Relaxed structures: Fd-3m La2Zr2O7(110) on Fd-3m Ca2Ta2O7(110)

1 cell of La2Zr2O7(110) on 1 of Ca2Ta2O7(110), with [1-10] along [1-10]; the film is strained by −3.5% and −3.5% in the plane and +3.0% along its normal. The learned potential PET-MAD placed the film on the substrate, for up to three pairs of terminations. DFT then relaxed up to 6 Å on each side of the interface, with the rest of the substrate held and the rest of the film rigid, and the same atoms of each slab alone.

The strained slab of Fd-3m La2Zr2O7(110) alone (20 La, 70 O and 20 Zr atoms), relaxed in r2SCAN+rVV10:
110
Lattice="7.3624 0 0 0 10.412 0 0 0 33.6" pbc="T T F"
O 1.99 7.769 6.806
O 5.375 7.77 6.806
La 7.361 9.28 6.999
Zr 3.682 8.868 7.164
O 2.227 10.387 7.423
O 5.137 10.387 7.424
O 0.001 1.182 8.399
O 3.682 2.221 8.819
La 1.804 6.439 8.843
La 5.559 6.44 8.848
O 0.001 8.099 8.896
Zr 1.928 1.252 8.986
Zr 5.436 1.253 8.988
O 0.001 4.875 8.969
O 3.682 5.244 8.967
O 3.682 8.214 9.013
O 2.074 10.357 10.501
O 5.29 10.357 10.502
O 1.586 2.555 10.596
O 5.778 2.554 10.597
Zr 0.001 3.901 10.81
La 3.682 3.933 10.848
Zr 3.682 9.057 10.948
La 0.002 8.937 11.021
O 1.52 5.202 11.279
O 5.844 5.203 11.276
O 2.152 7.778 11.271
O 5.213 7.778 11.27
La 1.841 1.276 12.874
La 5.522 1.272 12.875
O 3.683 2.623 12.875
O 0.001 3.066 12.874
O 3.683 5.591 12.877
Zr 1.842 6.48 12.874
Zr 5.523 6.477 12.873
O 0.001 7.366 12.871
O 3.681 9.897 12.873
O 0.001 10.337 12.874
O 1.544 5.198 14.511
O 5.822 5.199 14.51
O 2.14 7.758 14.511
O 5.225 7.761 14.507
Zr 0.003 3.878 14.837
La 3.683 3.877 14.839
La 0.001 9.081 14.836
Zr 3.681 9.082 14.835
O 1.543 2.554 15.165
O 5.826 2.55 15.165
O 2.138 10.407 15.16
O 5.224 10.404 15.164
O 0.002 0.385 16.803
Zr 1.842 1.271 16.799
Zr 5.523 1.274 16.799
O 3.682 2.159 16.796
O 0 4.691 16.799
O 3.682 5.131 16.8
La 1.841 6.479 16.801
La 5.522 6.482 16.8
O 0.002 7.829 16.801
O 3.683 8.272 16.8
O 1.544 2.555 18.433
O 5.821 2.553 18.436
O 2.14 10.405 18.436
O 5.226 10.404 18.437
Zr 0 3.876 18.761
La 3.682 3.875 18.762
La 0.002 9.083 18.764
Zr 3.684 9.084 18.763
O 1.543 5.198 19.09
O 5.819 5.201 19.086
O 2.145 7.756 19.091
O 5.224 7.76 19.091
La 1.841 1.276 20.726
La 5.522 1.272 20.727
O 3.683 2.623 20.727
O 0.001 3.066 20.726
O 3.683 5.591 20.729
Zr 1.842 6.48 20.725
Zr 5.523 6.477 20.725
O 0.001 7.366 20.722
O 3.681 9.897 20.725
O 0.001 10.337 20.726
O 1.515 5.204 22.313
O 5.849 5.206 22.316
O 2.15 7.78 22.322
O 5.215 7.781 22.319
La 0.001 8.924 22.572
Zr 3.682 9.057 22.648
Zr 0.002 3.904 22.789
La 3.681 3.935 22.754
O 1.581 2.559 23.001
O 5.785 2.557 23
O 2.079 10.362 23.083
O 5.283 10.361 23.083
Zr 1.931 1.244 24.603
Zr 5.434 1.247 24.6
O 7.361 4.881 24.631
O 3.68 5.256 24.611
O 3.683 8.209 24.574
La 5.565 6.437 24.74
O 0.001 8.128 24.703
O 3.683 2.227 24.768
La 1.796 6.434 24.752
O 0.002 1.193 25.187
O 2.235 10.384 26.163
O 5.134 10.382 26.162
Zr 3.683 8.867 26.421
La 7.36 9.277 26.602
O 1.993 7.76 26.786
O 5.375 7.76 26.787
